Relaxed structures from a DFT study of Sc on Si's site at the quadruple Shockley stacking fault (4,4) on (0001) in SiC (P63mc); 4H polytype

They can include metastable forms, forms that only their symmetry keeps from distorting, and reference structures, such as a clean host or a free molecule. Many lattices were held, and may come from another functional. Learned potentials proposed many of the starting structures, and made any amorphous part.

A periodic cell with the fault and a point defect at one site (144 C, 1 Sc and 143 Si atoms, charge -1), relaxed in r2SCAN:
288
Lattice="9.2277 -5.3276 0 0 10.6552 0 0 0 30.1986" pbc="T T T"
Si 4.614 -2.664 0.008
Si 7.69 -2.664 0.008
Si 0 -0.001 0.008
Si 3.076 -0.001 0.008
Si 6.152 -0.001 0.008
Si 1.538 2.663 0.008
Si 4.614 2.663 0.008
Si 7.69 2.663 0.008
Si 0 5.327 0.008
Si 3.076 5.327 0.008
Si 6.152 5.327 0.008
Si 1.538 7.991 0.008
C 4.614 -2.664 1.898
C 7.689 -2.664 1.899
C 0 0 1.898
C 3.076 0 1.898
C 6.152 0 1.898
C 1.538 2.664 1.898
C 4.614 2.664 1.898
C 7.689 2.664 1.898
C 0 5.327 1.899
C 3.076 5.328 1.898
C 6.152 5.327 1.898
C 1.538 7.991 1.898
Si 6.152 -3.552 2.525
Si 1.537 -0.888 2.524
Si 4.614 -0.888 2.524
Si 7.689 -0.888 2.525
Si 0 1.775 2.524
Si 3.076 1.776 2.524
Si 6.152 1.775 2.524
Si 1.538 4.44 2.524
Si 4.613 4.44 2.524
Si 7.69 4.439 2.524
Si 0 7.103 2.525
Si 3.076 7.103 2.524
C 6.151 -3.552 4.406
C 1.537 -0.888 4.406
C 4.614 -0.888 4.406
C 7.689 -0.888 4.406
C 0 1.775 4.406
C 3.076 1.776 4.406
C 6.151 1.775 4.406
C 1.538 4.44 4.406
C 4.613 4.44 4.406
C 7.689 4.44 4.406
C 0 7.103 4.406
C 3.075 7.104 4.406
Si 7.689 -4.44 5.042
Si 3.075 -1.775 5.04
Si 6.152 -1.776 5.042
Si 1.538 0.888 5.041
Si 4.613 0.888 5.042
Si 7.69 0.888 5.042
Si 0 3.551 5.04
Si 3.076 3.552 5.041
Si 6.151 3.551 5.04
Si 1.537 6.216 5.042
Si 4.614 6.216 5.042
Si -0.001 8.879 5.042
C 7.689 -4.44 6.928
C 3.075 -1.774 6.924
C 6.152 -1.776 6.928
C 1.538 0.888 6.928
C 4.613 0.888 6.928
C 7.69 0.888 6.928
C 0.001 3.551 6.924
C 3.075 3.552 6.928
C 6.149 3.551 6.924
C 1.538 6.216 6.928
C 4.613 6.216 6.928
C -0.001 8.879 6.928
Si 6.151 -3.552 7.561
Si 1.538 -0.888 7.558
Si 4.613 -0.887 7.558
Si 7.693 -0.89 7.556
Si 0 1.776 7.558
Si 3.075 1.776 7.56
Si 6.151 1.776 7.558
Si 1.538 4.439 7.558
Si 4.613 4.439 7.558
Si 7.686 4.438 7.555
Si 0 7.104 7.561
Si 3.075 7.108 7.555
C 6.152 -3.552 9.442
C 1.537 -0.887 9.436
C 4.615 -0.886 9.437
C 7.698 -0.892 9.431
C 0 1.774 9.437
C 3.076 1.776 9.44
C 6.151 1.775 9.437
C 1.539 4.44 9.437
C 4.612 4.44 9.437
C 7.682 4.435 9.431
C 0 7.104 9.442
C 3.076 7.113 9.431
Si 4.614 -2.659 10.074
Si 7.693 -2.666 10.074
Si 3.076 0.001 10.076
Si 6.162 -0.006 10.06
Si 1.538 2.664 10.076
Si 4.613 2.664 10.076
Si 7.686 2.662 10.074
Si 0.003 5.326 10.074
Si 3.076 5.339 10.06
Si 6.148 5.326 10.074
Si 9.218 5.322 10.06
Si 1.538 7.996 10.074
C 6.173 -0.012 11.924
C 9.207 5.315 11.924
C 3.076 5.352 11.924
C 4.616 -2.657 11.956
C 7.695 -2.669 11.956
C 3.076 0.002 11.956
C 1.54 2.663 11.956
C 4.612 2.663 11.956
C 7.685 2.659 11.956
C 0.007 5.326 11.956
C 6.145 5.326 11.956
C 1.537 7.999 11.956
Si 3.076 -1.768 12.592
Si 6.161 -1.777 12.587
Si 1.51 0.872 12.578
Si 4.643 0.872 12.578
Si 7.696 0.881 12.587
Si 0.007 3.548 12.592
Si 6.145 3.548 12.592
Si 3.076 3.585 12.578
Si 9.219 3.55 12.587
Si 1.541 6.224 12.587
Si 4.611 6.224 12.587
Si 7.684 6.209 12.587
C 1.363 0.786 14.4
C 4.79 0.786 14.4
C 3.077 3.755 14.4
C 3.077 -1.766 14.477
C 6.178 -1.801 14.474
C 7.725 0.878 14.474
C 0.009 3.547 14.477
C 6.144 3.547 14.477
C 9.203 3.527 14.474
C 7.656 6.206 14.474
C 1.53 6.25 14.474
C 4.623 6.25 14.474
Si 6.152 -3.552 15.104
Si 9.203 -3.576 15.092
Si 4.648 -0.898 15.092
Si 7.701 -0.894 15.102
Sc 3.076 1.776 15.111
Si 6.178 1.752 15.092
Si 7.68 4.434 15.102
Si 1.547 4.474 15.092
Si 4.606 4.474 15.092
Si 0.001 7.103 15.104
Si 3.077 7.115 15.102
Si 1.505 9.757 15.092
C 6.153 -3.552 17.005
C 1.535 -0.886 17.002
C 4.619 -0.886 17.002
C 7.692 -0.889 17.001
C 0.001 1.771 17.002
C 6.153 1.771 17.002
C 1.543 4.442 17.002
C 4.611 4.442 17.002
C 7.689 4.439 17.001
C 0.001 7.103 17.005
C 3.077 7.105 17.002
C 3.077 1.776 17.22
Si 7.692 -4.441 17.623
Si 3.077 -1.771 17.616
Si 6.153 -1.775 17.623
Si 7.69 0.887 17.623
Si 0.005 3.549 17.616
Si 6.148 3.549 17.616
Si 1.54 6.215 17.623
Si 4.613 6.215 17.623
Si 0 8.88 17.623
Si 1.539 0.888 17.661
Si 4.614 0.888 17.661
Si 3.077 3.551 17.661
C 3.077 -1.773 19.515
C 6.157 -1.777 19.52
C 7.693 0.885 19.52
C 0.004 3.55 19.515
C 6.15 3.55 19.515
C 9.225 3.551 19.52
C 1.54 6.219 19.52
C 4.614 6.219 19.52
C 7.688 6.212 19.52
C 1.52 0.877 19.554
C 4.634 0.877 19.554
C 3.077 3.574 19.554
Si 4.615 -2.661 20.138
Si 7.693 -2.666 20.138
Si 3.077 0.001 20.148
Si 1.54 2.663 20.148
Si 4.614 2.663 20.148
Si 7.688 2.662 20.137
Si 0.004 5.326 20.137
Si 6.15 5.326 20.138
Si 1.538 7.994 20.138
Si 6.161 -0.005 20.155
Si 3.077 5.337 20.155
Si 9.22 5.322 20.155
C 4.615 -2.662 22.033
C 7.692 -2.665 22.033
C 3.077 -0.002 22.042
C 6.16 -0.005 22.046
C 1.538 2.664 22.041
C 4.616 2.664 22.041
C 7.689 2.662 22.033
C 0.003 5.326 22.033
C 3.077 5.336 22.046
C 6.151 5.326 22.033
C 9.221 5.323 22.046
C 1.539 7.993 22.033
Si 6.153 -3.552 22.653
Si 1.537 -0.888 22.658
Si 4.617 -0.888 22.658
Si 7.695 -0.891 22.659
Si 0 1.774 22.658
Si 3.077 1.776 22.658
Si 6.154 1.774 22.658
Si 1.54 4.441 22.658
Si 4.614 4.441 22.658
Si 7.686 4.437 22.659
Si 0.001 7.103 22.653
Si 3.077 7.108 22.659
C 6.152 -3.552 24.545
C 1.538 -0.889 24.549
C 4.615 -0.889 24.549
C 7.693 -0.89 24.549
C 0 1.775 24.549
C 3.077 1.775 24.549
C 6.153 1.775 24.549
C 1.539 4.44 24.549
C 4.615 4.44 24.549
C 7.688 4.438 24.549
C 0.001 7.103 24.545
C 3.077 7.106 24.549
Si 3.077 -1.775 25.176
Si 6.153 -1.777 25.174
Si 1.538 0.887 25.175
Si 4.615 0.887 25.175
Si 7.691 0.887 25.174
Si 0.002 3.551 25.176
Si 3.077 3.552 25.174
Si 6.151 3.551 25.176
Si 1.539 6.216 25.174
Si 4.614 6.216 25.174
Si 7.69 6.214 25.174
Si 0 8.878 25.174
C 7.69 -4.44 27.068
C 3.076 -1.776 27.069
C 6.152 -1.777 27.068
C 1.538 0.887 27.069
C 4.614 0.887 27.069
C 7.69 0.887 27.068
C 0.001 3.551 27.069
C 3.076 3.551 27.069
C 6.152 3.551 27.069
C 1.538 6.215 27.068
C 4.614 6.215 27.068
C 0 8.879 27.068
Si 6.152 -3.552 27.69
Si 1.538 -0.888 27.69
Si 4.614 -0.889 27.69
Si 7.69 -0.889 27.69
Si 0 1.775 27.69
Si 3.076 1.775 27.69
Si 6.152 1.775 27.69
Si 1.538 4.439 27.69
Si 4.614 4.439 27.69
Si 7.69 4.439 27.69
Si 0 7.103 27.69
Si 3.076 7.103 27.69
C 6.152 -3.552 29.576
C 1.538 -0.888 29.576
C 4.614 -0.888 29.576
C 7.69 -0.888 29.576
C 0 1.775 29.576
C 3.076 1.775 29.576
C 6.152 1.775 29.576
C 1.538 4.439 29.576
C 4.614 4.439 29.576
C 7.69 4.439 29.576
C 0 7.103 29.576
C 3.076 7.103 29.576

A periodic cell with the fault and a point defect at one site (144 C, 1 Sc and 143 Si atoms, charge -1), relaxed in r2SCAN:
288
Lattice="9.2277 -5.3276 0 0 10.6552 0 0 0 30.1986" pbc="T T T"
Si 4.614 -2.664 0.009
Si 7.69 -2.664 0.009
Si 0 0 0.009
Si 3.076 0 0.009
Si 6.152 -0.001 0.009
Si 1.538 2.663 0.009
Si 4.614 2.663 0.009
Si 7.69 2.663 0.009
Si 0 5.327 0.009
Si 3.076 5.327 0.009
Si 6.152 5.327 0.009
Si 1.538 7.991 0.009
C 4.614 -2.664 1.902
C 7.69 -2.664 1.902
C 0 0 1.901
C 3.076 0 1.901
C 6.152 0 1.902
C 1.538 2.663 1.901
C 4.614 2.663 1.902
C 7.69 2.663 1.902
C 0 5.327 1.902
C 3.076 5.327 1.902
C 6.152 5.327 1.902
C 1.538 7.991 1.901
Si 6.152 -3.552 2.526
Si 1.538 -0.888 2.526
Si 4.614 -0.888 2.526
Si 7.69 -0.888 2.526
Si 0 1.775 2.526
Si 3.076 1.775 2.526
Si 6.152 1.775 2.526
Si 1.538 4.439 2.526
Si 4.614 4.439 2.526
Si 7.69 4.439 2.526
Si 0 7.103 2.526
Si 3.076 7.103 2.526
C 6.152 -3.552 4.41
C 1.538 -0.888 4.41
C 4.614 -0.888 4.41
C 7.69 -0.888 4.41
C 0 1.775 4.41
C 3.076 1.775 4.41
C 6.152 1.776 4.41
C 1.538 4.439 4.41
C 4.614 4.439 4.41
C 7.69 4.439 4.41
C 0 7.103 4.41
C 3.076 7.103 4.41
Si 7.69 -4.44 5.043
Si 3.076 -1.776 5.043
Si 6.152 -1.776 5.043
Si 1.538 0.887 5.044
Si 4.614 0.887 5.043
Si 7.69 0.887 5.043
Si 0 3.551 5.043
Si 3.076 3.551 5.043
Si 6.152 3.551 5.043
Si 1.538 6.215 5.043
Si 4.614 6.215 5.043
Si 0 8.879 5.043
C 7.69 -4.44 6.932
C 3.076 -1.776 6.932
C 6.151 -1.776 6.932
C 1.538 0.887 6.933
C 4.613 0.888 6.932
C 7.69 0.887 6.931
C 0 3.551 6.932
C 3.076 3.551 6.932
C 6.152 3.551 6.932
C 1.538 6.214 6.932
C 4.614 6.215 6.931
C 0 8.879 6.932
Si 6.152 -3.553 7.56
Si 1.538 -0.888 7.562
Si 4.613 -0.888 7.562
Si 7.69 -0.889 7.56
Si 0 1.775 7.562
Si 3.076 1.775 7.562
Si 6.152 1.775 7.56
Si 1.538 4.438 7.562
Si 4.614 4.439 7.56
Si 7.691 4.439 7.562
Si 0 7.103 7.56
Si 3.076 7.103 7.56
C 6.152 -3.553 9.44
C 1.538 -0.888 9.443
C 4.613 -0.888 9.443
C 7.691 -0.889 9.44
C 0.001 1.775 9.444
C 3.076 1.775 9.444
C 6.151 1.775 9.44
C 1.538 4.438 9.443
C 4.613 4.439 9.44
C 7.691 4.44 9.443
C 0 7.104 9.44
C 3.076 7.104 9.44
Si 4.616 -2.665 10.072
Si 7.69 -2.664 10.074
Si 0.002 0 10.079
Si 3.074 0.001 10.079
Si 6.153 -0.002 10.072
Si 1.538 2.661 10.079
Si 4.614 2.663 10.074
Si 7.689 2.663 10.072
Si 0 5.329 10.072
Si 3.076 5.329 10.072
Si 6.151 5.326 10.072
Si 1.538 7.991 10.074
C 4.618 -2.666 11.95
C 6.156 -0.003 11.95
C 0.001 5.331 11.95
C 3.076 5.331 11.95
C 6.149 5.324 11.95
C 7.691 -2.665 11.953
C 0.002 0 11.962
C 3.075 0 11.962
C 1.538 2.661 11.962
C 4.614 2.663 11.953
C 7.686 2.661 11.95
C 1.538 7.991 11.953
Si 3.082 -1.78 12.583
Si 6.154 -1.778 12.588
Si 1.538 0.887 12.615
Si 4.62 0.884 12.583
Si 7.69 0.887 12.586
Si 6.15 3.55 12.589
Si 9.223 3.548 12.583
Si 0 3.557 12.583
Si 3.077 3.557 12.583
Si 1.539 6.217 12.588
Si 4.614 6.215 12.586
Si 7.685 6.212 12.583
C 6.155 -1.778 14.471
C 9.226 -1.762 14.452
C 1.539 0.887 14.515
C 4.629 0.881 14.453
C 7.691 0.887 14.465
C 6.15 3.549 14.471
C 9.216 3.541 14.453
C 3.079 3.566 14.453
C 1.539 6.217 14.471
C 4.615 6.214 14.465
C 7.676 6.209 14.453
C 3.089 8.869 14.453
Si 9.188 -3.529 15.101
Si 4.614 -0.889 15.102
Si 7.689 -0.884 15.11
Si 3.118 1.798 15.101
Si 6.158 1.774 15.11
Si 9.225 1.77 15.11
Si 1.539 4.437 15.102
Si 4.617 4.444 15.11
Si 7.692 4.439 15.102
Si 3.08 7.098 15.11
Si 6.147 7.101 15.11
Si 1.539 9.719 15.101
C 9.027 -3.437 16.916
C 3.279 1.891 16.916
C 1.539 9.533 16.916
C 4.608 -0.886 16.994
C 7.666 -0.86 17.001
C 9.215 1.738 17.001
C 6.191 1.781 17.001
C 1.539 4.431 16.994
C 7.697 4.442 16.994
C 4.64 4.468 17.001
C 3.09 7.065 17.001
C 6.114 7.109 17.001
Si 7.66 -4.422 17.611
Si 6.145 -1.773 17.618
Si 9.197 -1.76 17.611
Sc 1.539 0.887 17.551
Si 4.646 0.906 17.611
Si 7.691 0.886 17.629
Si 3.109 3.567 17.611
Si 6.161 3.555 17.619
Si 1.539 6.205 17.619
Si 4.615 6.214 17.629
Si 0.002 8.842 17.611
Si 3.076 8.842 17.611
C 6.151 -1.777 19.513
C 4.616 0.886 19.513
C 7.691 0.886 19.521
C 0.001 3.552 19.513
C 3.077 3.552 19.513
C 6.154 3.551 19.513
C 1.539 6.213 19.513
C 4.615 6.214 19.521
C 7.689 6.213 19.513
C 0 8.877 19.513
C 3.078 8.877 19.513
C 1.539 0.887 19.69
Si 4.613 -2.664 20.138
Si 7.693 -2.666 20.133
Si 6.151 -0.001 20.138
Si 4.613 2.661 20.133
Si 7.692 2.664 20.138
Si 0.002 5.324 20.138
Si 3.076 5.324 20.138
Si 6.155 5.327 20.138
Si 1.539 7.992 20.133
Si 0.007 0.002 20.16
Si 3.071 0.002 20.16
Si 1.539 2.656 20.16
C 4.617 -2.665 22.034
C 7.692 -2.666 22.03
C 6.154 -0.004 22.034
C 4.614 2.662 22.03
C 7.688 2.662 22.034
C 0.002 5.329 22.034
C 3.076 5.329 22.034
C 6.151 5.324 22.034
C 1.539 7.991 22.03
C 3.093 -0.011 22.058
C 1.539 2.682 22.057
C 9.212 5.317 22.058
Si 1.539 -0.888 22.656
Si 4.621 -0.893 22.664
Si 7.693 -0.89 22.651
Si 0.002 1.774 22.656
Si 3.075 1.774 22.656
Si 6.151 1.773 22.651
Si 1.539 4.445 22.665
Si 4.613 4.438 22.651
Si 7.685 4.435 22.665
Si 0 7.104 22.651
Si 3.077 7.104 22.651
Si 6.154 7.101 22.651
C 6.153 -3.554 24.546
C 7.691 -0.89 24.546
C 6.151 1.774 24.546
C 4.613 4.438 24.546
C 0 7.104 24.546
C 3.076 7.104 24.546
C 4.62 -0.892 24.555
C 0 1.775 24.551
C 3.077 1.775 24.551
C 1.538 4.445 24.555
C 7.685 4.435 24.555
C 1.538 9.765 24.551
Si 3.078 -1.777 25.174
Si 6.155 -1.779 25.175
Si 1.539 0.887 25.173
Si 4.615 0.886 25.174
Si 7.69 0.887 25.171
Si 6.149 3.549 25.175
Si 0.001 3.552 25.174
Si 3.076 3.552 25.174
Si 1.538 6.218 25.175
Si 4.614 6.215 25.171
Si 7.69 6.213 25.174
Si -0.001 8.878 25.174
C 7.69 -4.441 27.07
C 3.077 -1.777 27.07
C 6.154 -1.778 27.071
C 1.538 0.887 27.07
C 4.614 0.887 27.07
C 7.69 0.887 27.069
C 0.001 3.551 27.07
C 3.076 3.551 27.07
C 6.15 3.55 27.071
C 1.538 6.217 27.071
C 4.614 6.215 27.069
C 0 8.879 27.07
Si 6.152 -3.553 27.69
Si 1.538 -0.889 27.69
Si 4.615 -0.889 27.689
Si 7.691 -0.889 27.69
Si 0 1.775 27.69
Si 3.076 1.775 27.69
Si 6.152 1.775 27.69
Si 1.538 4.44 27.69
Si 4.614 4.439 27.69
Si 7.689 4.439 27.689
Si 0 7.103 27.69
Si 3.076 7.103 27.69
C 6.152 -3.552 29.578
C 1.538 -0.888 29.578
C 4.614 -0.888 29.578
C 7.69 -0.888 29.578
C 0 1.775 29.578
C 3.076 1.776 29.578
C 6.152 1.775 29.578
C 1.538 4.44 29.578
C 4.614 4.439 29.578
C 7.69 4.439 29.578
C 0 7.103 29.578
C 3.076 7.103 29.578

A periodic cell with the fault and a point defect at one site (144 C, 1 Sc and 143 Si atoms, charge -1), relaxed in r2SCAN:
288
Lattice="9.2277 -5.3276 0 0 10.6552 0 0 0 30.1986" pbc="T T T"
Si 4.614 -2.663 0.006
Si 7.69 -2.663 0.007
Si 0 0 0.007
Si 3.076 0 0.007
Si 6.152 0 0.006
Si 1.538 2.664 0.007
Si 4.614 2.664 0.007
Si 7.69 2.664 0.006
Si 0 5.328 0.006
Si 3.076 5.328 0.006
Si 6.152 5.328 0.007
Si 1.538 7.992 0.007
C 4.614 -2.663 1.894
C 7.69 -2.664 1.895
C 0 0 1.895
C 3.076 0 1.895
C 6.152 0 1.894
C 1.538 2.664 1.895
C 4.614 2.664 1.895
C 7.689 2.664 1.894
C 0 5.328 1.894
C 3.076 5.328 1.894
C 6.152 5.328 1.894
C 1.538 7.992 1.895
Si 6.152 -3.552 2.522
Si 1.538 -0.887 2.523
Si 4.614 -0.888 2.523
Si 7.69 -0.887 2.522
Si 0 1.776 2.523
Si 3.076 1.776 2.523
Si 6.152 1.775 2.522
Si 1.538 4.44 2.523
Si 4.613 4.44 2.522
Si 7.689 4.44 2.523
Si -0.001 7.104 2.522
Si 3.077 7.104 2.522
C 1.538 -0.888 4.403
C 4.615 -0.889 4.403
C 7.691 -0.887 4.402
C 0 1.775 4.403
C 3.076 1.775 4.403
C 6.152 1.774 4.402
C 9.226 1.776 4.402
C 1.538 4.441 4.403
C 4.613 4.44 4.402
C 7.689 4.439 4.403
C 3.077 7.104 4.402
C 6.152 7.102 4.402
Si 7.69 -4.44 5.04
Si 3.076 -1.776 5.04
Si 6.155 -1.778 5.037
Si 1.538 0.888 5.042
Si 4.614 0.888 5.04
Si 7.69 0.888 5.041
Si 6.148 3.55 5.037
Si 0 3.552 5.04
Si 3.076 3.552 5.04
Si 1.538 6.219 5.037
Si 4.614 6.215 5.041
Si 0 8.879 5.04
C 3.077 -1.775 6.924
C 6.16 -1.781 6.918
C 1.538 0.887 6.927
C 4.614 0.886 6.924
C 7.69 0.887 6.928
C 6.144 3.547 6.919
C 0.002 3.552 6.924
C 3.074 3.552 6.924
C 9.226 3.552 6.924
C 1.538 6.224 6.919
C 4.614 6.215 6.928
C 7.69 6.213 6.924
Si 4.624 -0.894 7.546
Si 7.68 4.433 7.546
Si 1.538 4.451 7.546
Si 6.155 -3.554 7.559
Si 1.538 -0.888 7.562
Si 7.693 -0.89 7.559
Si 0 1.775 7.562
Si 3.075 1.775 7.562
Si 6.149 1.773 7.559
Si 4.61 4.437 7.559
Si 0 7.107 7.559
Si 3.076 7.107 7.559
C 1.538 -0.887 9.44
C 4.635 -0.901 9.409
C 7.696 -0.89 9.44
C 0.002 1.774 9.44
C 3.074 1.774 9.44
C 6.147 1.77 9.44
C 9.226 1.782 9.441
C 4.607 4.437 9.441
C 7.669 4.427 9.409
C 1.538 4.463 9.409
C 3.078 7.109 9.441
C 6.157 7.098 9.44
Si 4.623 -2.666 10.072
Si 7.696 -2.668 10.076
Si 3.104 -0.017 10.063
Si 6.157 -0.008 10.072
Si 1.538 2.695 10.063
Si 4.608 2.659 10.076
Si 7.681 2.662 10.072
Si 0.003 5.335 10.072
Si 3.073 5.335 10.072
Si 6.146 5.32 10.072
Si 9.2 5.311 10.063
Si 1.538 7.998 10.076
C 3.249 -0.101 11.886
C 1.538 2.862 11.886
C 9.055 5.227 11.886
C 7.696 -2.668 11.961
C 6.184 -0.009 11.961
C 9.219 0.032 11.961
C 7.666 2.639 11.961
C 4.608 2.659 11.961
C 6.119 5.318 11.961
C 3.085 5.359 11.961
C 1.538 7.998 11.961
C 4.638 7.967 11.961
Si 3.105 -1.788 12.574
Si 6.161 -1.782 12.584
Sc 1.538 0.887 12.603
Si 4.638 0.867 12.574
Si 7.69 0.887 12.585
Si 6.143 3.546 12.584
Si 9.199 3.54 12.574
Si 0.005 3.582 12.573
Si 3.071 3.582 12.574
Si 1.538 6.225 12.584
Si 4.614 6.215 12.585
Si 7.665 6.195 12.573
C 7.69 -4.441 14.478
C 3.076 -1.776 14.478
C 6.152 -1.777 14.479
C 4.613 0.887 14.478
C 7.69 0.887 14.479
C 0.001 3.55 14.478
C 3.075 3.55 14.478
C 6.151 3.551 14.479
C 1.538 6.215 14.479
C 4.614 6.215 14.479
C 0 8.879 14.478
C 1.538 0.887 14.716
Si 9.226 -3.551 15.145
Si 4.611 -0.887 15.106
Si 7.692 -0.889 15.105
Si 3.078 1.776 15.145
Si 6.151 1.773 15.105
Si 1.538 4.436 15.106
Si 4.612 4.438 15.105
Si 7.692 4.44 15.106
Si -0.001 7.105 15.105
Si 3.077 7.105 15.105
Si 6.153 7.101 15.105
Si 1.538 9.764 15.145
C 9.206 -3.54 17.042
C 4.611 -0.887 17.009
C 7.687 -0.887 17.006
C 3.098 1.788 17.042
C 6.155 1.776 17.006
C 1.538 4.436 17.009
C 4.616 4.441 17.006
C 7.692 4.44 17.009
C -0.001 7.099 17.006
C 3.077 7.099 17.006
C 6.149 7.104 17.006
C 1.538 9.741 17.042
Si 6.15 -1.776 17.624
Si 9.222 -1.772 17.637
Si 1.538 0.887 17.614
Si 4.621 0.889 17.637
Si 7.69 0.887 17.624
Si 9.226 3.544 17.637
Si 3.081 3.556 17.637
Si 6.153 3.552 17.624
Si 1.538 6.213 17.624
Si 4.614 6.215 17.624
Si 7.683 6.217 17.637
Si 3.077 8.872 17.637
C 3.08 -1.779 19.528
C 6.153 -1.777 19.519
C 1.538 0.887 19.518
C 4.618 0.885 19.528
C 7.69 0.887 19.519
C 9.223 3.548 19.527
C 0 3.556 19.527
C 3.076 3.556 19.527
C 6.15 3.55 19.519
C 1.538 6.216 19.519
C 4.614 6.215 19.519
C 7.685 6.212 19.527
Si 4.616 -2.665 20.144
Si 7.69 -2.665 20.143
Si 0 0 20.141
Si 3.075 0 20.141
Si 6.154 -0.002 20.144
Si 1.538 2.663 20.141
Si 4.613 2.663 20.143
Si 7.687 2.662 20.144
Si 0 5.33 20.144
Si 3.075 5.33 20.144
Si 6.149 5.325 20.144
Si 1.538 7.991 20.143
C 4.615 -2.665 22.035
C 7.69 -2.664 22.034
C -0.001 0 22.034
C 3.076 -0.001 22.034
C 6.153 -0.001 22.035
C 1.538 2.664 22.034
C 4.613 2.663 22.034
C 7.688 2.663 22.035
C 0 5.329 22.035
C 3.076 5.329 22.035
C 6.15 5.326 22.035
C 1.538 7.991 22.034
Si 6.152 -3.553 22.656
Si 1.537 -0.888 22.655
Si 4.614 -0.888 22.655
Si 7.69 -0.888 22.656
Si 0 1.775 22.655
Si 3.075 1.775 22.655
Si 6.151 1.775 22.656
Si 1.538 4.44 22.655
Si 4.613 4.439 22.656
Si 7.689 4.439 22.655
Si -0.001 7.104 22.656
Si 3.076 7.104 22.656
C 6.152 -3.552 24.545
C 1.538 -0.888 24.544
C 4.614 -0.888 24.544
C 7.69 -0.888 24.545
C 0 1.776 24.544
C 3.076 1.776 24.544
C 6.151 1.776 24.545
C 1.538 4.44 24.544
C 4.613 4.44 24.545
C 7.689 4.44 24.544
C 0 7.104 24.545
C 3.076 7.104 24.545
Si 7.69 -4.44 25.173
Si 3.076 -1.776 25.173
Si 6.152 -1.776 25.173
Si 1.538 0.888 25.173
Si 4.613 0.888 25.173
Si 7.69 0.888 25.173
Si 0 3.552 25.173
Si 3.075 3.552 25.173
Si 6.151 3.552 25.173
Si 1.538 6.216 25.173
Si 4.614 6.216 25.173
Si 0 8.88 25.173
C 7.69 -4.439 27.065
C 3.076 -1.775 27.065
C 6.152 -1.775 27.065
C 1.538 0.888 27.065
C 4.614 0.888 27.065
C 7.69 0.888 27.065
C 0 3.552 27.065
C 3.076 3.552 27.065
C 6.152 3.552 27.065
C 1.538 6.216 27.065
C 4.614 6.216 27.065
C 0 8.88 27.065
Si 6.152 -3.551 27.688
Si 1.538 -0.887 27.689
Si 4.614 -0.887 27.688
Si 7.69 -0.888 27.688
Si 0 1.776 27.689
Si 3.076 1.776 27.689
Si 6.151 1.776 27.688
Si 1.538 4.44 27.688
Si 4.614 4.44 27.688
Si 7.69 4.44 27.688
Si 0 7.104 27.688
Si 3.076 7.104 27.688
C 6.152 -3.551 29.572
C 1.538 -0.887 29.572
C 4.614 -0.887 29.572
C 7.69 -0.887 29.572
C 0 1.776 29.572
C 3.076 1.776 29.572
C 6.152 1.776 29.572
C 1.538 4.44 29.572
C 4.614 4.44 29.572
C 7.69 4.44 29.572
C 0 7.104 29.572
C 3.076 7.104 29.572
